Relaxed structures from a DFT study of one Ne atom in densified amorphous SiO2

They can include metastable forms, forms that only their symmetry keeps from distorting, and reference structures, such as a clean host or a free molecule. Many lattices were held, and may come from another functional. Learned potentials proposed many of the starting structures, and made any amorphous part.

A cell of the film with one added Ne (1 Ne, 80 O and 40 Si atoms), relaxed in r2SCAN+rVV10:
121
Lattice="11.391 0.0781 -0.3964 0.078 11.807 0.0343 -0.3978 0.0346 11.3801" pbc="T T T"
Si 10.943 3.84 -0.199
Si 6.993 1.066 -0.135
Si 2.343 4.973 0.119
O 3.024 8.898 0.103
Si 4.121 0.883 0.167
O 11.243 2.312 0.277
O 7.331 2.587 0.315
Si 6.601 4.034 0.253
O 7.733 5.202 0.252
Si 10.649 10.665 0.371
Si 4.431 9.602 0.527
O 0.854 10.318 0.7
O 4.013 11.16 0.662
O 2.281 6.339 0.988
O 9.857 9.406 0.988
O 2.955 3.841 1.076
O 7.132 11.778 1.101
O 10.449 4.615 1.154
O 10.184 0.121 1.264
O 4.359 1.765 1.507
O 5.578 4.111 1.509
Si 10.772 1.57 1.643
Si 4.219 3.323 1.917
O 5.037 8.974 1.89
O 8.766 7.413 2.205
O 9.656 2.485 2.387
O 6.297 6.635 2.429
Si 9.243 8.942 2.408
Si 9.785 4.097 2.549
Si 2.307 6.787 2.547
Si 7.113 11.305 2.647
O 1.268 8.03 2.694
O 8.351 4.81 2.753
O 7.99 9.924 2.807
Si 7.818 6.324 2.936
Si 5.256 7.779 2.954
O 0.618 1.312 3.054
O 3.786 7.152 3.089
O 5.588 11.16 3.215
O 2.971 0.307 3.397
O 7.728 0.709 3.436
O 3.905 3.576 3.475
O 1.979 5.504 3.487
O 10.439 8.92 3.522
O 10.71 4.414 3.838
O 0.942 10.566 3.762
Si 1.446 0.263 3.949
Si 0.668 8.971 3.89
Si 4.27 11.329 4.137
Si 2.887 4.474 4.368
O 5.873 8.246 4.4
O 7.878 6.579 4.531
O 3.601 9.918 4.625
Si 7.975 0.742 5.02
O 1.772 3.517 5.038
O 1.488 8.425 5.199
O 9.466 0.23 5.344
O 4.547 0.353 5.447
Si 6.845 7.423 5.436
O 1.41 0.697 5.512
Si 0.247 3.863 5.468
O 3.767 5.22 5.494
O 7.65 2.18 5.689
O 7.09 11.424 5.73
O 11.056 2.592 5.761
Si 2.772 9.193 5.823
O 5.991 6.388 6.316
O 10.019 7.088 6.321
O 7.726 8.388 6.408
O 5.726 3.756 6.482
O 10.048 9.722 6.527
O 0.351 5.06 6.561
Si 4.962 5.181 6.58
O 3.896 8.288 6.599
Si 5.745 11.748 6.572
Si 0.61 1.344 6.77
Si 9.928 11.306 6.776
Si 9.264 8.373 6.945
O 2.124 10.197 6.934
Si 6.723 2.592 6.969
Si 10.617 5.798 7.096
O 5.358 10.398 7.33
O 9.496 4.657 7.374
O -0.155 0.133 7.535
O 5.931 1.25 7.458
Si 4.682 9.014 7.826
O 8.819 11.596 7.924
O 1.425 2.042 7.998
O 4.373 5.354 8.074
O 7.612 3.092 8.22
Ne 2.079 7.101 8.17
O 3.114 0.207 8.446
Si 2.481 10.554 8.478
O 5.772 8.164 8.633
O 9.396 8.259 8.575
Si 8.607 4.271 8.666
O 3.665 2.94 8.79
O -0.262 6.235 8.945
O 3.56 9.435 8.905
Si 2.672 1.683 8.97
O 7.769 5.604 9.098
Si 4.047 4.418 9.339
Si 8.42 11.255 9.448
Si 10.433 7.412 9.527
O 7.401 10.021 9.53
O 1.329 10.385 9.596
O 9.483 3.819 9.957
Si 6.409 8.845 9.972
O 7.66 0.728 10.104
O 2.868 5.146 10.18
O 9.785 10.905 10.226
O 5.347 4.24 10.277
O 2.507 1.469 10.596
Si 7.943 6.301 10.564
O 0.21 8.212 10.584
O 5.083 1.04 10.657
O 9.53 6.688 10.676
O 7.121 7.659 10.771
Si 1.187 9.455 10.933
O 5.263 9.491 10.887
O 0.483 4.521 11.041

A cell of the film with one added Ne (1 Ne, 80 O and 40 Si atoms), relaxed in r2SCAN+rVV10:
121
Lattice="11.391 0.0781 -0.3964 0.078 11.807 0.0343 -0.3978 0.0346 11.3801" pbc="T T T"
Si 10.933 3.889 -0.157
Si 7 1.072 -0.146
Si 2.342 4.99 0.113
O 3.017 8.915 0.117
Si 4.129 0.886 0.154
Si 6.602 4.046 0.24
O 7.728 5.222 0.244
O 11.259 2.37 0.323
O 7.335 2.599 0.292
Si 10.643 10.68 0.376
Si 4.435 9.604 0.528
O 0.853 10.36 0.708
O 4.028 11.165 0.653
O 2.305 6.351 0.99
O 9.871 9.419 1.012
O 2.957 3.844 1.053
O 7.129 11.792 1.1
O 10.165 0.157 1.237
O 10.45 4.66 1.199
O 4.361 1.768 1.493
O 5.579 4.114 1.497
Si 10.767 1.591 1.655
Si 4.218 3.326 1.899
O 5.036 8.976 1.893
O 8.747 7.42 2.193
O 9.653 2.502 2.408
O 6.279 6.637 2.439
Si 9.234 8.944 2.416
Si 9.775 4.114 2.579
Si 2.304 6.792 2.551
Si 7.105 11.311 2.644
O 1.249 8.021 2.697
O 8.332 4.815 2.761
O 7.984 9.932 2.806
Si 7.804 6.331 2.933
Si 5.246 7.787 2.965
O 0.611 1.3 3.057
O 3.772 7.174 3.111
O 5.584 11.152 3.215
O 2.972 0.279 3.374
O 7.71 0.715 3.442
O 3.9 3.569 3.456
O 1.98 5.499 3.478
O 10.422 8.906 3.538
O 0.926 10.555 3.756
Si 1.449 0.246 3.933
O 10.69 4.427 3.875
Si 0.65 8.961 3.894
Si 4.267 11.319 4.139
Si 2.886 4.464 4.356
O 5.868 8.254 4.41
O 7.88 6.594 4.526
O 3.598 9.911 4.645
Si 7.964 0.733 5.025
O 1.767 3.509 5.022
O 1.47 8.423 5.204
O 9.457 0.215 5.33
O 4.545 0.353 5.444
Si 6.843 7.423 5.439
O 1.442 0.69 5.491
Si 0.251 3.856 5.479
O 3.775 5.198 5.481
O 7.65 2.17 5.702
O 7.083 11.413 5.739
O 11.067 2.575 5.758
Si 2.755 9.183 5.832
O 5.988 6.378 6.306
O 10.013 7.059 6.326
O 7.724 8.376 6.419
O 5.731 3.748 6.508
O 10.048 9.7 6.502
O 0.381 5.047 6.575
Si 4.96 5.172 6.577
O 3.85 8.251 6.62
Si 5.733 11.734 6.576
Si 0.63 1.322 6.745
Si 9.936 11.284 6.752
Si 9.267 8.355 6.939
O 2.119 10.195 6.943
Si 6.729 2.58 6.986
Si 10.664 5.804 7.118
O 5.325 10.373 7.309
O 9.566 4.655 7.447
O -0.128 0.088 7.478
O 5.934 1.234 7.468
Si 4.657 8.99 7.828
O 8.846 11.584 7.917
O 1.449 2.014 7.972
O 4.354 5.362 8.062
O 7.638 3.085 8.223
O 3.142 0.194 8.448
Si 2.482 10.553 8.484
O 5.757 8.15 8.632
O 9.41 8.26 8.569
Si 8.614 4.274 8.693
O 3.668 2.944 8.784
O -0.167 6.306 8.926
O 3.541 9.415 8.914
Si 2.69 1.675 8.957
O 7.755 5.608 9.086
Ne 10.632 1.568 9.207
Si 4.037 4.427 9.33
Si 8.419 11.245 9.434
Si 10.46 7.431 9.521
O 7.376 10.03 9.489
O 1.33 10.411 9.607
O 9.444 3.858 10.025
Si 6.406 8.845 9.958
O 7.67 0.723 10.098
O 2.851 5.154 10.163
O 9.767 10.87 10.23
O 5.339 4.258 10.268
Si 7.952 6.308 10.549
O 5.091 1.046 10.644
O 2.512 1.465 10.582
O 9.547 6.676 10.645
O 0.2 8.248 10.614
O 7.151 7.679 10.754
Si 1.186 9.486 10.949
O 5.264 9.48 10.886
O 0.466 4.565 11.055

A cell of the film with one added Ne (1 Ne, 80 O and 40 Si atoms), relaxed in r2SCAN+rVV10:
121
Lattice="11.391 0.0781 -0.3964 0.078 11.807 0.0343 -0.3978 0.0346 11.3801" pbc="T T T"
Si 10.916 3.83 -0.192
Si 6.999 1.083 -0.126
Ne 4.974 6.754 -0.047
Si 2.317 4.951 0.105
O 3.03 8.917 0.126
Si 4.131 0.894 0.162
Si 6.593 4.052 0.239
O 7.715 5.233 0.237
O 11.22 2.303 0.283
O 7.327 2.607 0.324
Si 10.644 10.667 0.379
Si 4.447 9.617 0.533
O 0.854 10.342 0.717
O 4.026 11.174 0.662
O 2.265 6.327 0.962
O 9.861 9.398 0.987
O 2.933 3.833 1.077
O 7.127 11.79 1.108
O 10.433 4.609 1.161
O 10.166 0.116 1.279
O 4.366 1.775 1.502
O 5.559 4.136 1.486
Si 10.762 1.563 1.654
Si 4.212 3.333 1.906
O 5.056 8.988 1.896
O 8.77 7.404 2.205
O 9.653 2.478 2.408
O 6.299 6.64 2.439
Si 9.242 8.936 2.405
Si 2.302 6.785 2.521
Si 9.774 4.092 2.559
Si 7.109 11.298 2.648
O 1.263 8.026 2.681
O 8.337 4.804 2.754
O 7.985 9.916 2.798
Si 7.817 6.322 2.94
O 0.62 1.302 3.049
Si 5.256 7.784 2.955
O 3.783 7.158 3.053
O 5.589 11.152 3.226
O 2.976 0.293 3.398
O 7.726 0.696 3.443
O 3.91 3.583 3.466
O 1.98 5.506 3.469
O 10.437 8.918 3.52
O 10.7 4.42 3.845
O 0.944 10.559 3.762
Si 1.449 0.256 3.945
Si 0.667 8.964 3.883
Si 4.271 11.32 4.15
Si 2.886 4.479 4.354
O 5.86 8.236 4.413
O 7.88 6.579 4.535
O 3.603 9.912 4.654
Si 7.967 0.733 5.026
O 1.771 3.519 5.02
O 1.482 8.416 5.193
O 9.465 0.241 5.35
Si 6.843 7.415 5.444
O 4.553 0.353 5.454
O 1.414 0.695 5.507
Si 0.251 3.869 5.464
O 3.765 5.227 5.479
O 7.628 2.175 5.679
O 7.093 11.41 5.747
O 11.064 2.599 5.762
Si 2.758 9.179 5.836
O 5.99 6.377 6.322
O 10.029 7.094 6.321
O 7.725 8.376 6.419
O 5.702 3.745 6.487
O 0.374 5.071 6.549
O 10.033 9.732 6.535
Si 4.949 5.177 6.577
O 3.857 8.256 6.629
Si 5.742 11.735 6.583
Si 0.617 1.345 6.765
Si 9.93 11.318 6.781
Si 9.265 8.373 6.949
O 2.105 10.182 6.947
Si 6.711 2.587 6.965
Si 10.664 5.824 7.102
O 5.329 10.378 7.32
O 9.553 4.684 7.421
O -0.145 0.132 7.53
O 5.937 1.237 7.469
Si 4.662 8.995 7.838
O 8.834 11.633 7.933
O 1.436 2.039 7.991
O 4.347 5.354 8.066
O 7.623 3.107 8.191
O 3.116 0.191 8.445
Si 2.47 10.544 8.487
O 5.767 8.164 8.645
O 9.411 8.254 8.579
Si 8.609 4.28 8.666
O 3.691 2.915 8.759
O -0.162 6.304 8.918
O 3.541 9.418 8.919
Si 2.684 1.673 8.958
O 7.759 5.611 9.087
Si 4.035 4.397 9.321
Si 10.466 7.421 9.523
O 7.391 10.055 9.495
Si 8.425 11.28 9.45
O 1.326 10.397 9.614
O 9.446 3.809 9.975
Si 6.424 8.868 9.965
O 7.675 0.75 10.122
O 2.826 5.085 10.152
O 9.781 10.906 10.234
O 5.339 4.234 10.259
Si 7.958 6.314 10.547
O 2.52 1.476 10.587
O 9.558 6.655 10.643
O 0.208 8.235 10.62
O 5.095 1.052 10.654
O 7.184 7.703 10.751
O 5.28 9.507 10.89
O 0.453 4.507 11.036
Si 1.192 9.474 10.958

A cell of the film with one added Ne (1 Ne, 80 O and 40 Si atoms), relaxed in r2SCAN+rVV10:
121
Lattice="11.391 0.0781 -0.3964 0.078 11.807 0.0343 -0.3978 0.0346 11.3801" pbc="T T T"
Si 10.954 3.858 -0.193
Si 6.989 1.08 -0.13
Si 2.329 4.983 0.09
O 3.022 8.903 0.122
Si 4.125 0.873 0.154
Si 6.579 4.062 0.211
O 7.721 5.22 0.236
O 11.275 2.335 0.286
O 7.297 2.61 0.31
Si 10.65 10.684 0.372
Si 4.436 9.598 0.538
O 0.857 10.348 0.711
O 4.024 11.157 0.668
O 2.897 3.809 1.025
O 2.282 6.332 0.984
O 9.861 9.428 0.997
O 7.127 11.81 1.122
O 10.491 4.64 1.166
O 10.18 0.149 1.252
O 5.503 4.16 1.42
O 4.362 1.77 1.483
Si 10.782 1.588 1.641
Si 4.178 3.33 1.861
O 5.041 8.975 1.904
O 8.752 7.44 2.19
O 9.661 2.506 2.374
O 6.293 6.632 2.436
Si 9.238 8.963 2.411
Si 9.803 4.118 2.547
Si 2.298 6.789 2.541
O 8.375 4.841 2.729
O 1.26 8.034 2.685
Si 7.108 11.323 2.663
O 7.989 9.944 2.813
Si 7.822 6.342 2.926
Si 5.25 7.773 2.962
O 0.617 1.314 3.062
O 3.777 7.152 3.083
O 5.585 11.162 3.229
O 2.973 0.301 3.406
O 3.855 3.572 3.415
O 7.722 0.716 3.47
O 1.961 5.514 3.488
O 10.433 8.923 3.526
Ne 6.476 3.259 3.763
O 0.94 10.566 3.758
O 10.71 4.42 3.851
Si 0.662 8.972 3.885
Si 1.445 0.262 3.951
Si 4.269 11.329 4.156
Si 2.877 4.47 4.343
O 5.862 8.233 4.414
O 7.889 6.591 4.521
O 3.603 9.918 4.656
O 1.774 3.516 5.036
Si 7.982 0.714 5.053
O 1.477 8.423 5.194
O 9.475 0.188 5.345
O 3.808 5.191 5.441
Si 6.85 7.413 5.439
O 4.553 0.359 5.461
O 1.41 0.69 5.516
Si 0.252 3.862 5.473
O 7.696 2.138 5.766
O 11.057 2.59 5.761
Si 2.756 9.182 5.836
O 7.087 11.399 5.753
O 6.008 6.359 6.31
O 10.007 7.068 6.328
O 7.725 8.378 6.417
O 5.738 3.727 6.511
O 10.058 9.704 6.55
O 0.372 5.06 6.562
Si 4.971 5.156 6.56
O 3.85 8.25 6.627
Si 5.739 11.729 6.59
Si 0.608 1.339 6.771
Si 9.938 11.289 6.788
O 2.105 10.185 6.946
Si 6.735 2.565 7.011
Si 9.262 8.357 6.955
Si 10.654 5.806 7.111
O 5.325 10.369 7.318
O 9.556 4.652 7.431
O -0.15 0.127 7.542
O 5.935 1.222 7.491
Si 4.657 8.988 7.836
O 8.826 11.6 7.929
O 1.424 2.04 7.997
O 4.328 5.353 8.028
O 7.625 3.089 8.25
O 3.115 0.2 8.433
Si 2.474 10.55 8.484
O 5.761 8.153 8.64
O 9.395 8.247 8.585
Si 8.619 4.27 8.688
O 3.657 2.938 8.793
O -0.177 6.301 8.922
O 3.542 9.422 8.918
Si 2.672 1.676 8.964
O 7.777 5.612 9.086
Si 4.037 4.428 9.31
Si 10.457 7.421 9.527
O 7.381 10.04 9.512
Si 8.417 11.264 9.452
O 1.329 10.4 9.612
O 9.46 3.817 9.998
Si 6.411 8.849 9.967
O 7.671 0.736 10.123
O 5.368 4.266 10.207
O 2.874 5.164 10.168
O 9.781 10.9 10.226
O 5.088 1.026 10.644
O 2.506 1.447 10.586
Si 7.957 6.309 10.551
O 0.202 8.237 10.615
O 9.553 6.667 10.658
O 7.159 7.682 10.757
O 5.265 9.477 10.896
O 0.466 4.553 10.996
Si 1.189 9.474 10.952

A cell of the film with one added Ne (1 Ne, 80 O and 40 Si atoms), relaxed in r2SCAN+rVV10:
121
Lattice="11.391 0.0781 -0.3964 0.078 11.807 0.0343 -0.3978 0.0346 11.3801" pbc="T T T"
Si 6.997 1.042 -0.162
Si 10.977 3.826 -0.166
Si 4.135 0.864 0.136
Si 2.357 4.957 0.073
O 3.018 8.894 0.115
Si 6.615 4.013 0.225
O 7.751 5.178 0.232
O 11.317 2.317 0.333
O 7.335 2.56 0.294
Si 10.661 10.702 0.353
Si 4.442 9.577 0.515
O 4.04 11.14 0.624
O 0.874 10.386 0.704
O 2.975 3.82 1.023
O 2.284 6.312 0.96
O 9.885 9.43 0.957
O 7.116 11.75 1.073
O 10.163 0.148 1.247
O 10.509 4.631 1.178
O 4.371 1.741 1.478
O 5.59 4.096 1.479
Si 10.778 1.574 1.67
Si 4.23 3.301 1.876
O 5.03 8.972 1.894
O 8.789 7.404 2.058
Si 9.251 8.926 2.35
O 9.661 2.507 2.392
O 6.307 6.646 2.405
Si 2.311 6.755 2.521
Si 9.813 4.119 2.56
Si 7.1 11.26 2.614
O 8.382 4.846 2.746
O 1.269 7.995 2.678
O 7.973 9.874 2.756
Si 7.847 6.367 2.863
Si 5.251 7.77 2.947
O 0.596 1.28 3.101
O 3.789 7.124 3.059
O 5.581 11.134 3.203
O 2.965 0.268 3.398
O 7.741 0.641 3.414
O 3.909 3.538 3.432
O 1.998 5.471 3.466
O 10.428 8.879 3.485
O 0.935 10.529 3.764
O 10.734 4.421 3.854
Si 0.659 8.933 3.873
Si 1.444 0.224 3.962
Si 4.268 11.296 4.138
Si 2.911 4.438 4.342
O 7.958 6.762 4.424
O 5.836 8.235 4.408
O 3.596 9.89 4.647
Si 7.978 0.638 4.999
O 1.797 3.488 5.024
O 1.471 8.389 5.188
O 9.473 0.133 5.314
O 4.563 0.326 5.442
Ne 8.315 4.47 5.418
Si 6.87 7.433 5.4
O 1.42 0.657 5.526
Si 0.281 3.853 5.47
O 3.823 5.163 5.457
O 7.649 2.063 5.678
O 7.085 11.327 5.708
O 11.072 2.58 5.75
Si 2.752 9.15 5.827
O 6.074 6.301 6.223
O 9.982 6.993 6.36
O 7.725 8.363 6.432
O 5.762 3.684 6.497
Si 5.019 5.125 6.543
O 10.08 9.651 6.529
O 0.422 5.056 6.555
O 3.848 8.219 6.619
Si 5.753 11.686 6.563
Si 0.606 1.318 6.767
Si 9.94 11.239 6.76
O 2.107 10.154 6.94
Si 6.761 2.513 6.967
Si 9.267 8.316 6.956
Si 10.735 5.79 7.149
O 5.329 10.338 7.305
O -0.166 0.107 7.526
O 5.966 1.174 7.468
O 9.731 4.593 7.566
Si 4.657 8.96 7.824
O 8.816 11.534 7.893
O 1.42 2.015 7.996
O 4.418 5.332 8.031
O 7.712 3.029 8.166
O 3.122 0.182 8.422
Si 2.482 10.531 8.474
O 5.764 8.119 8.618
O 9.408 8.227 8.586
Si 8.677 4.194 8.709
O 3.671 2.923 8.758
Si 2.683 1.662 8.947
O -0.07 6.365 8.915
O 3.549 9.402 8.911
O 7.794 5.521 9.075
Si 4.067 4.402 9.299
Si 8.422 11.227 9.425
Si 10.486 7.42 9.527
O 7.399 9.994 9.517
O 1.335 10.387 9.6
Si 6.423 8.799 9.948
O 7.66 0.703 10.075
O 9.451 3.734 10.058
O 2.883 5.138 10.134
O 5.361 4.217 10.246
O 9.797 10.917 10.204
Si 7.983 6.25 10.525
O 5.091 1.026 10.619
O 2.518 1.448 10.571
O 9.581 6.606 10.616
O 7.177 7.62 10.713
O 0.178 8.262 10.658
O 5.276 9.414 10.885
O 0.49 4.505 11
Si 1.191 9.485 10.955

A cell of the film with one added Ne (1 Ne, 80 O and 40 Si atoms), relaxed in r2SCAN+rVV10:
121
Lattice="11.391 0.0781 -0.3964 0.078 11.807 0.0343 -0.3978 0.0346 11.3801" pbc="T T T"
Si 10.972 3.939 -0.228
Si 7.008 1.064 -0.083
Si 2.369 5.011 0.132
O 3.028 8.912 0.131
Si 4.136 0.885 0.167
O 11.357 2.432 0.239
Si 6.608 4.05 0.221
O 7.747 5.215 0.226
O 7.328 2.599 0.334
Si 10.653 10.67 0.333
Si 4.434 9.607 0.556
O 0.856 10.325 0.708
O 4.026 11.168 0.681
O 10.192 0.243 1.022
O 2.371 6.369 1.006
O 2.91 3.832 1.082
O 10.447 4.681 1.131
O 9.859 9.474 1.06
O 7.118 11.784 1.163
O 5.542 4.149 1.441
Si 10.831 1.62 1.537
O 4.363 1.78 1.5
Si 4.207 3.339 1.893
O 5.035 8.978 1.92
O 8.76 7.42 2.214
O 9.706 2.502 2.313
O 6.293 6.636 2.447
Si 9.239 8.944 2.449
Si 9.799 4.113 2.515
Si 2.333 6.788 2.567
O 8.358 4.811 2.741
O 1.265 8 2.699
Si 7.097 11.298 2.704
Si 7.817 6.321 2.943
O 7.975 9.913 2.859
O 0.641 1.251 2.965
Si 5.261 7.784 2.983
O 3.789 7.17 3.153
O 5.581 11.142 3.276
O 2.997 0.314 3.427
Ne 10.093 11.443 3.416
O 7.692 0.716 3.492
O 3.931 3.593 3.46
O 1.987 5.489 3.473
O 10.45 8.882 3.55
O 1.021 10.515 3.727
O 10.722 4.405 3.811
Si 1.454 0.239 3.915
Si 0.68 8.94 3.896
Si 4.269 11.329 4.198
Si 2.897 4.467 4.358
O 5.883 8.247 4.425
O 7.878 6.562 4.541
O 3.607 9.917 4.685
O 1.78 3.501 5.017
Si 7.898 0.801 5.079
O 1.483 8.407 5.218
Si 0.26 3.875 5.448
O 4.533 0.363 5.507
O 9.399 0.427 5.495
O 1.34 0.677 5.474
O 3.755 5.227 5.488
Si 6.85 7.41 5.452
O 7.495 2.243 5.674
O 11.07 2.627 5.78
O 7.07 11.439 5.794
Si 2.754 9.181 5.856
O 5.985 6.378 6.325
O 10.056 7.159 6.278
O 7.724 8.377 6.423
O 0.369 5.102 6.505
O 9.977 9.809 6.495
O 5.637 3.761 6.597
Si 4.919 5.208 6.605
O 3.845 8.248 6.647
Si 5.721 11.745 6.639
Si 0.605 1.349 6.761
Si 9.892 11.383 6.832
Si 9.272 8.419 6.922
Si 6.664 2.609 7.025
Si 10.655 5.864 7.048
O 2.106 10.196 6.958
O 5.327 10.368 7.348
O 9.524 4.737 7.357
O 5.916 1.244 7.535
O -0.153 0.153 7.563
Si 4.652 8.984 7.854
O 1.465 2.033 7.966
O 8.796 11.651 7.984
O 4.303 5.418 8.081
O 7.651 3.111 8.201
O 3.143 0.201 8.451
O 9.432 8.292 8.547
Si 2.481 10.56 8.496
Si 8.63 4.311 8.634
O 5.744 8.135 8.66
O 3.669 2.959 8.794
O -0.177 6.316 8.876
O 3.535 9.42 8.933
Si 2.697 1.685 8.959
O 7.766 5.628 9.072
Si 4.057 4.439 9.334
Si 10.473 7.438 9.489
O 7.341 10.034 9.497
Si 8.403 11.232 9.48
O 1.334 10.415 9.621
O 9.514 3.873 9.926
Si 6.394 8.838 9.98
O 7.704 0.7 10.196
O 5.396 4.246 10.215
O 2.914 5.162 10.215
O 9.772 10.761 10.183
Si 7.963 6.314 10.538
O 2.53 1.466 10.586
O 9.556 6.693 10.618
O 0.233 8.22 10.594
O 5.111 1.029 10.674
O 7.16 7.682 10.77
Si 1.2 9.467 10.947
O 5.261 9.474 10.915
O 0.49 4.664 11.022

A cell of the film with one added Ne (1 Ne, 80 O and 40 Si atoms), relaxed in r2SCAN+rVV10:
121
Lattice="11.6422 0.1301 0.0149 0.13 11.452 -0.1312 0.0149 -0.1336 11.8548" pbc="T T T"
O 8.409 1.786 0.009
Si 2.748 4.286 -0.008
O 10.104 4.645 -0.039
Si 9.204 5.991 0.122
O 0.258 7.174 0.173
Si 2.793 1.464 0.29
Si 11.312 3.614 0.279
O 7.638 5.662 0.341
O 10.328 11.383 0.486
O 4.061 0.515 0.589
O 3.136 5.693 0.708
Si 5.682 11.435 0.746
O 3.194 2.955 0.823
Si 6.716 4.489 0.999
Si 3.612 7.227 0.959
O 1.511 0.907 1.091
O 5.223 7.368 1.097
Si 6.331 8.537 1.303
Si 7.853 1.87 1.524
O 9.689 6.785 1.459
O 5.629 10.005 1.54
O 6.456 1.063 1.675
Si 11.276 7.057 1.678
O 7.688 3.443 1.771
O 11.233 3.294 1.872
Si 10.117 11.476 2.078
O 5.728 4.858 2.242
O 0.311 5.609 2.296
O 2.974 7.812 2.333
O 2.323 10.342 2.412
Si 1.343 0.243 2.539
O 9.015 1.302 2.494
O 7.225 8.104 2.578
O 11.573 11.518 2.749
O 11.497 8.201 2.781
O 9.389 10.215 2.767
Si 11.402 4.416 3.046
Si 2.793 9.092 3.312
O 1.84 1.297 3.662
Si 5.906 4.367 3.794
O 10.011 4.65 3.823
O 0.969 3.814 3.991
O 5.801 2.76 4.058
Si 7.629 7.951 4.141
O 4.151 9.55 4.064
O 7.369 4.773 4.324
O 8.833 6.89 4.389
Si 0.158 8.233 4.363
O 1.679 8.781 4.447
Si 9.39 10.178 4.402
O 11.019 2.086 4.571
Si 0.959 2.314 4.569
O 4.709 5.067 4.612
Si 8.837 5.295 4.72
O 8.068 9.365 4.789
O 5.418 0.271 4.898
O 10.719 9.422 4.938
O 9.156 0.23 5.108
O 6.394 7.501 5.054
Si 5.463 1.837 5.339
O 0.096 6.87 5.26
Si 4.548 10.546 5.278
O 2.313 5.499 5.63
Si 10.218 1.284 5.71
Si 3.88 5.711 5.82
O 4.044 7.328 5.91
O 3.231 11.286 5.894
O 4.032 2.269 5.953
O 1.535 2.188 6.055
O 9.056 4.921 6.29
Si 5.474 7.99 6.28
Si 1.057 6.175 6.38
O 5.302 9.598 6.381
O 11.365 0.453 6.478
Si 2.837 1.364 6.546
O 6.454 2.04 6.585
O 9.487 2.333 6.675
O 0.349 4.952 7.149
O 4.429 5.16 7.259
Si 9.133 3.737 7.402
O 1.519 7.249 7.501
Ne 9.515 7.682 7.462
O 0.608 9.656 7.6
O 5.972 7.275 7.67
Si 11.378 11.12 7.741
O 9.781 10.698 7.789
O 2.718 1.292 8.14
Si 6.779 2.191 8.16
O 7.767 3.471 8.216
Si 5.074 6.118 8.412
Si 1.226 8.486 8.494
O 7.448 0.774 8.564
O 10.176 4.058 8.587
Si 0.084 4.368 8.634
Si 8.624 11.08 8.868
O 0.311 0.496 8.986
O 0.988 3.084 9.004
Si 1.531 1.566 9.209
O 5.565 2.563 9.197
O 2.585 9.029 9.206
O 3.927 6.847 9.283
O 7.769 9.777 9.364
O 5.85 5.168 9.459
O 0.113 8.106 9.623
O 0.285 5.539 9.736
Si 3.761 8.271 10.024
O 5.189 9.045 9.986
O 9.502 0.227 10.087
Si 5.235 3.836 10.169
O 3.63 4.043 10.446
Si 11.315 6.963 10.521
Si 6.643 9.559 10.516
O 2.298 1.371 10.618
O 9.69 6.774 10.7
O 6.416 11.027 11.172
O 10.994 2.108 11.326
Si 9.827 0.982 11.427
O 3.231 8.021 11.536
O 5.932 3.667 11.629
O 1.142 3.959 11.715
O 7.149 8.567 11.73

A cell of the film with one added Ne (1 Ne, 80 O and 40 Si atoms), relaxed in r2SCAN+rVV10:
121
Lattice="11.6422 0.1301 0.0149 0.13 11.452 -0.1312 0.0149 -0.1336 11.8548" pbc="T T T"
O 8.407 1.794 0.008
Si 2.758 4.291 -0.012
O 10.113 4.643 -0.037
Si 9.21 5.988 0.119
O 0.263 7.168 0.162
Si 2.801 1.474 0.298
Si 11.321 3.612 0.283
O 7.644 5.662 0.338
O 10.313 11.388 0.488
O 4.059 0.511 0.597
O 3.14 5.698 0.705
Si 5.682 11.434 0.746
O 3.219 2.964 0.817
Si 6.719 4.491 0.996
Si 3.619 7.231 0.953
O 1.518 0.951 1.117
O 5.23 7.368 1.1
Si 6.336 8.538 1.3
Si 7.852 1.873 1.525
O 9.695 6.788 1.452
O 5.633 10.004 1.54
O 6.456 1.063 1.673
Si 11.283 7.056 1.67
O 7.688 3.446 1.772
O 11.238 3.293 1.875
Si 10.116 11.484 2.08
O 5.731 4.861 2.239
O 0.314 5.609 2.293
O 2.974 7.825 2.319
O 2.322 10.356 2.413
O 9.011 1.307 2.499
Si 1.345 0.26 2.551
O 7.237 8.107 2.571
O 11.573 11.532 2.747
O 11.504 8.201 2.772
O 9.394 10.217 2.767
Si 11.405 4.417 3.047
Si 2.793 9.101 3.305
O 1.843 1.298 3.688
Si 5.91 4.367 3.789
O 10.013 4.652 3.822
O 0.97 3.817 3.997
O 5.801 2.76 4.054
Si 7.632 7.952 4.135
O 4.151 9.555 4.06
O 7.371 4.77 4.326
O 8.833 6.889 4.388
Si 0.163 8.228 4.355
O 1.682 8.78 4.44
Si 9.395 10.175 4.401
O 11.021 2.091 4.581
Si 0.96 2.322 4.585
O 4.712 5.068 4.604
Si 8.839 5.295 4.72
O 8.072 9.364 4.787
O 5.418 0.272 4.898
O 10.724 9.416 4.933
O 6.39 7.505 5.04
O 9.162 0.226 5.11
Si 5.463 1.839 5.337
O 0.101 6.864 5.251
Si 4.547 10.548 5.277
O 2.319 5.489 5.624
Si 10.219 1.283 5.715
Si 3.884 5.707 5.814
O 4.043 7.325 5.905
O 3.232 11.288 5.895
O 4.033 2.27 5.954
O 1.537 2.197 6.072
O 9.062 4.924 6.292
Si 5.474 7.989 6.271
Si 1.062 6.166 6.37
O 5.3 9.597 6.377
O 11.368 0.457 6.485
Si 2.84 1.366 6.551
O 6.457 2.044 6.582
O 9.481 2.331 6.675
O 0.355 4.945 7.145
O 4.437 5.154 7.251
Si 9.135 3.737 7.401
O 1.528 7.242 7.486
O 0.616 9.652 7.591
O 5.978 7.272 7.658
Si 11.385 11.114 7.743
O 9.79 10.689 7.793
O 2.726 1.286 8.146
Si 6.783 2.192 8.157
O 7.769 3.473 8.215
Si 5.083 6.114 8.401
Si 1.231 8.476 8.48
O 7.454 0.775 8.557
O 10.182 4.05 8.584
Si 0.091 4.357 8.63
Si 8.63 11.082 8.866
O 0.322 0.482 8.993
O 0.992 3.074 9.003
Si 1.538 1.557 9.214
O 5.569 2.562 9.195
O 2.589 9.018 9.194
O 3.935 6.843 9.27
O 7.774 9.781 9.365
O 5.858 5.168 9.451
O 0.11 8.086 9.598
O 0.294 5.525 9.735
Si 3.769 8.267 10.01
O 5.195 9.045 9.971
O 9.505 0.237 10.084
Si 5.24 3.838 10.164
O 3.635 4.049 10.439
Si 11.32 6.952 10.511
Si 6.644 9.561 10.511
O 2.3 1.366 10.626
O 9.695 6.764 10.692
O 6.411 11.028 11.169
O 10.998 2.107 11.329
Si 9.824 0.988 11.427
O 3.246 8.016 11.524
Ne 1.088 9.898 11.518
O 5.935 3.67 11.625
O 1.152 3.953 11.719
O 7.149 8.569 11.725
